Relaxed structures from a DFT study of NH2 adsorbed on Rh(111) precovered with 9.9 O per nm²

They can include metastable forms and reference structures, such as a clean host or a free molecule. Learned potentials proposed many of the starting structures, and made any amorphous part.

A slab (H2NO10Rh64), relaxed in rev-vdW-DF2 with the first 32 atoms held:
77
Lattice="10.7803 0 0 -5.3901 9.336 0 0 0 22.5" pbc="T T F"
Rh 0 1.556 6
Rh 2.695 1.556 6
Rh 5.39 1.556 6
Rh 8.085 1.556 6
Rh -1.347 3.89 6
Rh 1.347 3.89 6
Rh 4.043 3.89 6
Rh 6.738 3.89 6
Rh -2.695 6.224 6
Rh 0 6.224 6
Rh 2.695 6.224 6
Rh 5.39 6.224 6
Rh -4.043 8.558 6
Rh -1.348 8.558 6
Rh 1.348 8.558 6
Rh 4.043 8.558 6
Rh 1.347 0.778 8.2
Rh 4.043 0.778 8.2
Rh 6.738 0.778 8.2
Rh 9.433 0.778 8.2
Rh 0 3.112 8.2
Rh 2.695 3.112 8.2
Rh 5.39 3.112 8.2
Rh 8.085 3.112 8.2
Rh -1.347 5.446 8.2
Rh 1.347 5.446 8.2
Rh 4.043 5.446 8.2
Rh 6.738 5.446 8.2
Rh -2.695 7.78 8.2
Rh 0 7.78 8.2
Rh 2.695 7.78 8.2
Rh 5.39 7.78 8.2
Rh 2.682 0.008 10.339
Rh 0.009 9.335 10.332
Rh -0.001 0.005 10.371
Rh 8.089 0.002 10.367
Rh 1.35 2.335 10.41
Rh 4.05 2.329 10.359
Rh 6.733 2.314 10.4
Rh 9.42 2.328 10.353
Rh -2.694 4.669 10.397
Rh -0.001 4.654 10.38
Rh 2.704 4.659 10.383
Rh 5.398 4.678 10.414
Rh -4.033 6.991 10.356
Rh -1.33 6.993 10.393
Rh 1.349 6.99 10.397
Rh 4.043 7.002 10.357
Rh 1.32 8.547 12.534
Rh -4.045 8.56 12.519
Rh -1.379 8.584 12.464
Rh -1.386 3.881 12.575
Rh 4.063 3.881 12.616
Rh 6.716 3.898 12.633
Rh 2.708 6.262 12.575
Rh 4.046 8.521 12.599
Rh 0.026 1.502 12.673
Rh 2.643 1.473 12.679
Rh 1.321 3.936 12.693
Rh -2.679 6.232 12.724
Rh 5.389 6.233 12.663
Rh -0.086 6.339 12.712
Rh 5.351 1.517 13.024
Rh 8.086 1.522 12.969
O -0.042 3.113 13.835
O 2.707 3.099 13.82
O 1.352 5.582 13.841
O 9.575 0.627 13.94
O 5.382 3.286 13.946
O 8.075 3.283 13.919
O 3.99 6.977 13.885
O -4.044 7.103 13.862
O 3.874 0.534 13.953
O 6.736 0.496 13.992
N -1.372 6.278 14.298
H -1.299 5.444 14.893
H -1.473 7.115 14.883

A slab (H2NO10Rh64), relaxed in rev-vdW-DF2 with the first 32 atoms held:
77
Lattice="10.7803 0 0 -5.3901 9.336 0 0 0 22.5" pbc="T T F"
Rh 0 1.556 6
Rh 2.695 1.556 6
Rh 5.39 1.556 6
Rh 8.085 1.556 6
Rh -1.347 3.89 6
Rh 1.347 3.89 6
Rh 4.043 3.89 6
Rh 6.738 3.89 6
Rh -2.695 6.224 6
Rh 0 6.224 6
Rh 2.695 6.224 6
Rh 5.39 6.224 6
Rh -4.043 8.558 6
Rh -1.348 8.558 6
Rh 1.348 8.558 6
Rh 4.043 8.558 6
Rh 1.347 0.778 8.2
Rh 4.043 0.778 8.2
Rh 6.738 0.778 8.2
Rh 9.433 0.778 8.2
Rh 0 3.112 8.2
Rh 2.695 3.112 8.2
Rh 5.39 3.112 8.2
Rh 8.085 3.112 8.2
Rh -1.347 5.446 8.2
Rh 1.347 5.446 8.2
Rh 4.043 5.446 8.2
Rh 6.738 5.446 8.2
Rh -2.695 7.78 8.2
Rh 0 7.78 8.2
Rh 2.695 7.78 8.2
Rh 5.39 7.78 8.2
Rh 0.001 0.002 10.33
Rh -2.694 4.67 10.336
Rh 2.692 4.676 10.338
Rh -0.007 9.33 10.316
Rh 8.102 0.002 10.361
Rh -1.345 2.338 10.399
Rh 1.341 2.333 10.372
Rh 4.049 2.334 10.397
Rh 6.735 2.336 10.4
Rh -0.005 4.667 10.387
Rh 5.394 4.661 10.392
Rh -4.031 6.996 10.394
Rh -1.343 6.997 10.406
Rh 1.351 7 10.395
Rh 4.044 6.996 10.401
Rh -2.703 9.33 10.375
Rh 1.336 3.908 12.519
Rh 1.34 8.579 12.497
Rh 4.032 3.889 12.646
Rh -2.633 6.281 12.65
Rh -1.357 8.563 12.56
Rh 4.041 8.565 12.638
Rh -0.005 1.607 12.656
Rh 2.703 1.591 12.734
Rh 5.38 1.562 12.657
Rh 8.06 1.563 12.71
Rh -1.295 3.906 12.661
Rh 6.714 3.886 12.66
Rh 5.385 6.238 12.681
Rh 0.08 6.326 12.713
Rh 2.62 6.328 12.7
Rh -4.015 8.553 12.652
O 3.995 5.463 13.835
O 6.78 5.47 13.838
O 4.071 0.671 13.868
O 6.697 0.664 13.857
O 1.332 0.787 13.858
O 9.438 0.775 13.852
O 2.598 3.235 13.871
O 8.094 3.155 13.868
O -1.269 5.502 13.865
O 5.395 7.799 13.856
N 1.361 6.382 14.306
H 1.368 5.551 14.91
H 1.369 7.231 14.881

A slab (H2NO10Rh64), relaxed in rev-vdW-DF2 with the first 32 atoms held:
77
Lattice="10.7803 0 0 -5.3901 9.336 0 0 0 22.5" pbc="T T F"
Rh 0 1.556 6
Rh 2.695 1.556 6
Rh 5.39 1.556 6
Rh 8.085 1.556 6
Rh -1.347 3.89 6
Rh 1.347 3.89 6
Rh 4.043 3.89 6
Rh 6.738 3.89 6
Rh -2.695 6.224 6
Rh 0 6.224 6
Rh 2.695 6.224 6
Rh 5.39 6.224 6
Rh -4.043 8.558 6
Rh -1.348 8.558 6
Rh 1.348 8.558 6
Rh 4.043 8.558 6
Rh 1.347 0.778 8.2
Rh 4.043 0.778 8.2
Rh 6.738 0.778 8.2
Rh 9.433 0.778 8.2
Rh 0 3.112 8.2
Rh 2.695 3.112 8.2
Rh 5.39 3.112 8.2
Rh 8.085 3.112 8.2
Rh -1.347 5.446 8.2
Rh 1.347 5.446 8.2
Rh 4.043 5.446 8.2
Rh 6.738 5.446 8.2
Rh -2.695 7.78 8.2
Rh 0 7.78 8.2
Rh 2.695 7.78 8.2
Rh 5.39 7.78 8.2
Rh 2.675 0.006 10.342
Rh 0.006 9.328 10.307
Rh -0.001 0.004 10.37
Rh 8.094 0.005 10.364
Rh 1.348 2.335 10.404
Rh 4.051 2.335 10.378
Rh 6.735 2.323 10.415
Rh 9.422 2.33 10.354
Rh -2.687 4.673 10.38
Rh 0.001 4.654 10.392
Rh 2.698 4.665 10.37
Rh 5.394 4.672 10.386
Rh -1.331 6.99 10.398
Rh 1.347 6.993 10.391
Rh 4.049 6.997 10.372
Rh 6.742 6.987 10.378
Rh -4.057 8.573 12.517
Rh -1.376 8.585 12.471
Rh 1.323 8.553 12.544
Rh -1.393 3.895 12.587
Rh 4.095 3.88 12.618
Rh 6.711 3.915 12.601
Rh 2.692 6.298 12.579
Rh 4.056 8.539 12.587
Rh 0.034 1.526 12.668
Rh 2.655 1.504 12.666
Rh 5.367 1.506 12.68
Rh 1.366 3.933 12.718
Rh -2.662 6.273 12.739
Rh -0.078 6.324 12.725
Rh 8.082 1.548 12.908
Rh 5.368 6.226 12.887
O -0.038 3.13 13.842
O 3.969 0.627 13.876
O 6.662 0.61 13.903
O 9.547 0.665 13.917
O 2.762 3.095 13.853
O 8.04 3.271 13.912
O 1.364 5.578 13.852
O 3.9 7.088 13.933
O -3.981 7.2 13.915
O 5.403 4.528 13.956
N -1.355 6.282 14.312
H -1.296 5.445 14.905
H -1.44 7.12 14.899

A slab (H2NO10Rh64), relaxed in rev-vdW-DF2 with the first 32 atoms held:
77
Lattice="10.7803 0 0 -5.3901 9.336 0 0 0 22.5" pbc="T T F"
Rh 0 1.556 6
Rh 2.695 1.556 6
Rh 5.39 1.556 6
Rh 8.085 1.556 6
Rh -1.347 3.89 6
Rh 1.347 3.89 6
Rh 4.043 3.89 6
Rh 6.738 3.89 6
Rh -2.695 6.224 6
Rh 0 6.224 6
Rh 2.695 6.224 6
Rh 5.39 6.224 6
Rh -4.043 8.558 6
Rh -1.348 8.558 6
Rh 1.348 8.558 6
Rh 4.043 8.558 6
Rh 1.347 0.778 8.2
Rh 4.043 0.778 8.2
Rh 6.738 0.778 8.2
Rh 9.433 0.778 8.2
Rh 0 3.112 8.2
Rh 2.695 3.112 8.2
Rh 5.39 3.112 8.2
Rh 8.085 3.112 8.2
Rh -1.347 5.446 8.2
Rh 1.347 5.446 8.2
Rh 4.043 5.446 8.2
Rh 6.738 5.446 8.2
Rh -2.695 7.78 8.2
Rh 0 7.78 8.2
Rh 2.695 7.78 8.2
Rh 5.39 7.78 8.2
Rh 2.686 0.008 10.332
Rh 6.734 2.335 10.333
Rh 9.424 2.32 10.34
Rh 1.358 2.337 10.366
Rh 4.048 2.336 10.384
Rh 0.004 4.66 10.392
Rh 2.695 4.668 10.391
Rh 5.39 4.674 10.404
Rh 8.084 4.664 10.377
Rh -1.331 7.001 10.375
Rh 1.343 6.992 10.42
Rh 4.035 6.995 10.366
Rh 6.736 6.992 10.39
Rh 0.009 9.331 10.378
Rh 2.708 9.334 10.392
Rh 5.39 9.332 10.387
Rh -2.684 6.233 12.549
Rh -1.384 8.594 12.484
Rh -0.043 1.539 12.559
Rh 2.696 1.486 12.62
Rh 5.393 1.545 12.622
Rh -1.352 3.885 12.564
Rh -4.003 8.604 12.616
Rh 1.285 8.565 12.621
Rh 8.084 1.546 12.711
Rh 1.306 3.855 12.739
Rh 4.024 3.89 12.708
Rh 6.759 3.951 12.66
Rh 5.465 6.271 12.667
Rh 4.087 8.62 12.666
Rh -0.149 6.329 12.758
Rh 2.666 6.259 12.754
O 5.418 3.105 13.832
O 6.673 0.737 13.876
O -0.079 3.001 13.852
O 2.689 3.002 13.871
O 8.113 3.197 13.869
O 1.221 5.499 13.88
O 4.115 5.482 13.863
O 2.675 7.887 13.853
O 5.481 7.852 13.894
O -2.61 9.252 13.918
N -1.584 6.294 14.266
H -1.666 7.147 14.83
H -1.549 5.471 14.878

A slab (H2NO10Rh64), relaxed in rev-vdW-DF2 with the first 32 atoms held:
77
Lattice="10.7803 0 0 -5.3901 9.336 0 0 0 22.5" pbc="T T F"
Rh 0 1.556 6
Rh 2.695 1.556 6
Rh 5.39 1.556 6
Rh 8.085 1.556 6
Rh -1.347 3.89 6
Rh 1.347 3.89 6
Rh 4.043 3.89 6
Rh 6.738 3.89 6
Rh -2.695 6.224 6
Rh 0 6.224 6
Rh 2.695 6.224 6
Rh 5.39 6.224 6
Rh -4.043 8.558 6
Rh -1.348 8.558 6
Rh 1.348 8.558 6
Rh 4.043 8.558 6
Rh 1.347 0.778 8.2
Rh 4.043 0.778 8.2
Rh 6.738 0.778 8.2
Rh 9.433 0.778 8.2
Rh 0 3.112 8.2
Rh 2.695 3.112 8.2
Rh 5.39 3.112 8.2
Rh 8.085 3.112 8.2
Rh -1.347 5.446 8.2
Rh 1.347 5.446 8.2
Rh 4.043 5.446 8.2
Rh 6.738 5.446 8.2
Rh -2.695 7.78 8.2
Rh 0 7.78 8.2
Rh 2.695 7.78 8.2
Rh 5.39 7.78 8.2
Rh -2.708 9.325 10.34
Rh 5.402 -0.001 10.368
Rh 8.095 0.006 10.385
Rh 10.764 0.002 10.373
Rh 1.363 2.34 10.371
Rh 4.037 2.333 10.394
Rh 6.727 2.331 10.363
Rh 9.431 2.323 10.364
Rh -0.007 4.67 10.365
Rh 2.691 4.66 10.389
Rh 5.402 4.673 10.378
Rh 8.081 4.666 10.377
Rh -1.338 7.007 10.384
Rh 1.338 6.994 10.41
Rh 4.035 6.993 10.359
Rh 6.737 6.994 10.393
Rh -1.355 3.913 12.541
Rh -1.384 8.576 12.507
Rh -0.044 1.546 12.631
Rh 2.687 1.581 12.64
Rh 1.347 3.887 12.632
Rh 3.986 3.876 12.61
Rh -2.688 6.272 12.575
Rh -4.036 8.544 12.606
Rh 1.32 8.557 12.617
Rh 8.127 1.587 12.691
Rh 6.746 3.957 12.66
Rh 5.442 6.226 12.653
Rh 2.661 6.258 12.73
Rh 4.06 8.604 12.671
Rh 5.387 1.557 12.755
Rh -0.142 6.33 12.755
O 1.335 0.771 13.834
O -0.023 3.129 13.831
O 4.065 5.416 13.837
O 3.988 0.653 13.867
O 6.778 0.74 13.868
O 5.359 3.195 13.856
O 8.123 3.225 13.872
O 1.249 5.454 13.853
O 5.46 7.775 13.879
O 2.671 7.851 13.869
N -1.553 6.273 14.28
H -1.532 5.435 14.871
H -1.582 7.112 14.869

A slab (O10Rh64), relaxed in rev-vdW-DF2 with the first 32 atoms held:
74
Lattice="10.7803 0 0 -5.3901 9.336 0 0 0 22.5" pbc="T T F"
Rh 0 1.556 6
Rh 2.695 1.556 6
Rh 5.39 1.556 6
Rh 8.085 1.556 6
Rh -1.347 3.89 6
Rh 1.347 3.89 6
Rh 4.043 3.89 6
Rh 6.738 3.89 6
Rh -2.695 6.224 6
Rh 0 6.224 6
Rh 2.695 6.224 6
Rh 5.39 6.224 6
Rh -4.043 8.558 6
Rh -1.348 8.558 6
Rh 1.348 8.558 6
Rh 4.043 8.558 6
Rh 1.347 0.778 8.2
Rh 4.043 0.778 8.2
Rh 6.738 0.778 8.2
Rh 9.433 0.778 8.2
Rh 0 3.112 8.2
Rh 2.695 3.112 8.2
Rh 5.39 3.112 8.2
Rh 8.085 3.112 8.2
Rh -1.347 5.446 8.2
Rh 1.347 5.446 8.2
Rh 4.043 5.446 8.2
Rh 6.738 5.446 8.2
Rh -2.695 7.78 8.2
Rh 0 7.78 8.2
Rh 2.695 7.78 8.2
Rh 5.39 7.78 8.2
Rh -0.001 0.002 10.336
Rh 2.687 4.669 10.33
Rh 8.084 4.667 10.341
Rh -0.003 9.327 10.328
Rh 8.097 -0.001 10.373
Rh -1.349 2.338 10.4
Rh 1.343 2.325 10.384
Rh 4.048 2.333 10.396
Rh 6.733 2.333 10.401
Rh 0.003 4.654 10.374
Rh 5.391 4.66 10.395
Rh -4.035 6.994 10.397
Rh -1.354 7.006 10.377
Rh 1.355 7 10.358
Rh 4.051 7.008 10.376
Rh -2.701 9.331 10.38
Rh 0.059 6.264 12.549
Rh 1.33 3.913 12.574
Rh 2.615 6.266 12.571
Rh -1.341 8.539 12.565
Rh 1.342 8.473 12.574
Rh 4.018 8.545 12.649
Rh 5.385 1.538 12.654
Rh 8.067 1.544 12.703
Rh -0.009 1.6 12.658
Rh 2.708 1.571 12.724
Rh -1.281 3.927 12.677
Rh 4.026 3.898 12.659
Rh 6.712 3.876 12.662
Rh 5.37 6.227 12.701
Rh -2.631 6.283 12.672
Rh -4.022 8.541 12.659
O 6.704 0.625 13.838
O 6.779 5.448 13.846
O 3.894 5.501 13.834
O 4.078 0.657 13.866
O 1.334 0.777 13.851
O 9.438 0.77 13.855
O 8.098 3.147 13.857
O 2.609 3.21 13.869
O -1.185 5.547 13.875
O 5.381 7.793 13.861
